Relaxed crystal structures

BaRuGe (P4/nmm), relaxed in r2SCAN:
{"group": "P4/nmm", "origin": 2, "cell": {"a": 4.414, "c": 8.465}, "sites": [["Ba", "2c", 0.25, 0.25, 0.2909], ["Ru", "2a", 0.75, 0.25, 0], ["Ge", "2c", 0.25, 0.25, 0.8673]]}

BaPb6Sn2 (P4/mmm), relaxed in r2SCAN:
{"group": "P4/mmm", "cell": {"a": 4.957, "c": 12.18}, "sites": [["Ba", "1a", 0, 0, 0], ["Pb", "1b", 0, 0, 0.5], ["Pb", "1d", 0.5, 0.5, 0.5], ["Pb", "4i", 0, 0.5, 0.2853], ["Sn", "2h", 0.5, 0.5, 0.1186]]}

BaPb6Sn2 (Immm), relaxed in r2SCAN:
{"group": "Immm", "cell": {"a": 10.46, "b": 10.61, "c": 5.288}, "sites": [["Ba", "2a", 0, 0, 0], ["Pb", "8n", 0.3188, 0.3099, 0], ["Sn", "4e", 0.3547, 0, 0], ["Pb", "4g", 0, 0.3488, 0]]}

BaIn2Pb6 (Immm), relaxed in r2SCAN:
{"group": "Immm", "cell": {"a": 11.034, "b": 10.487, "c": 5.039}, "sites": [["Ba", "2a", 0, 0, 0], ["Pb", "8n", 0.3143, 0.3153, 0], ["In", "4e", 0.3483, 0, 0], ["Pb", "4g", 0, 0.3501, 0]]}

CaPb6Sn2 (Immm), relaxed in r2SCAN:
{"group": "Immm", "cell": {"a": 10.763, "b": 10.441, "c": 4.827}, "sites": [["Ca", "2a", 0, 0, 0], ["Pb", "8n", 0.3353, 0.3286, 0], ["Sn", "4e", 0.3145, 0, 0], ["Pb", "4g", 0, 0.3471, 0]]}
